Relaxed structures: P63/mmc Ti3Al(0001) on Pm-3m ScPd3(111)

1 cell of Ti3Al(0001) on 1 of ScPd3(111), with [1-210] along [10-1]; the film is strained by −2.3% and −2.3% in the plane and +1.2% along its normal. The learned potential PET-MAD placed the film on the substrate, for up to three pairs of terminations. DFT then relaxed up to 6 Å on each side of the interface, with the rest of the substrate held and the rest of the film rigid, and the same atoms of each slab alone.

The interface (5 Al, 18 Pd, 6 Sc and 15 Ti atoms), relaxed in r2SCAN+rVV10:
44
Lattice="5.6084 0 0 -2.8042 4.857 0 0 0 38.4" pbc="T T F"
Pd -0.003 1.642 7.673
Sc 2.801 1.623 7.748
Pd -1.388 4.039 7.673
Pd 1.379 4.04 7.675
Pd 1.398 0.812 9.935
Pd 4.206 0.811 9.935
Sc -0.006 3.239 9.906
Pd 2.8 3.243 9.935
Sc 0 0 12.213
Pd 2.804 0 12.213
Pd -1.402 2.429 12.213
Pd 1.402 2.429 12.213
Pd 0 1.619 14.502
Sc 2.804 1.619 14.502
Pd -1.402 4.048 14.502
Pd 1.402 4.048 14.502
Pd 1.416 0.823 16.786
Pd 4.191 0.823 16.783
Sc 0 3.246 16.752
Pd 2.803 3.216 16.807
Sc -0.005 0.029 18.83
Pd 2.801 0.031 19.193
Pd 1.416 2.436 19.21
Pd 4.19 2.438 19.21
Al -0.001 1.582 21.355
Ti 2.803 1.651 21.37
Ti -1.415 4.017 21.429
Ti 1.416 4.015 21.43
Ti 1.38 0.802 23.669
Ti 4.224 0.801 23.669
Ti 0.002 3.164 23.693
Al 2.804 3.211 23.707
Al -0.001 1.582 26.037
Ti 2.798 1.608 26.037
Ti -1.427 3.992 26.037
Ti 1.428 4 26.038
Al 2.803 3.203 28.346
Ti 1.381 0.786 28.397
Ti 4.222 0.787 28.397
Ti 0 3.18 28.398
Ti 2.804 1.661 30.654
Ti -1.475 3.964 30.66
Ti 1.478 3.963 30.657
Al 0 1.577 30.761

The strained slab of P63/mmc Ti3Al(0001) alone (5 Al and 15 Ti atoms), relaxed in r2SCAN+rVV10:
20
Lattice="5.6084 0 0 -2.8042 4.857 0 0 0 23.04" pbc="T T F"
Al -0.007 1.585 6.796
Ti 2.798 1.625 6.913
Ti -1.444 3.994 6.914
Ti 1.436 3.992 6.899
Ti 1.369 0.79 9.158
Ti 4.223 0.792 9.156
Ti -0.008 3.176 9.156
Al 2.797 3.204 9.198
Al -0.005 1.585 11.518
Ti 2.795 1.611 11.519
Ti -1.431 3.996 11.518
Ti 1.424 4.003 11.52
Al 2.8 3.206 13.827
Ti 1.377 0.79 13.879
Ti 4.219 0.79 13.879
Ti -0.003 3.183 13.88
Ti 2.801 1.665 16.136
Ti -1.479 3.968 16.142
Ti 1.474 3.966 16.139
Al -0.004 1.58 16.243
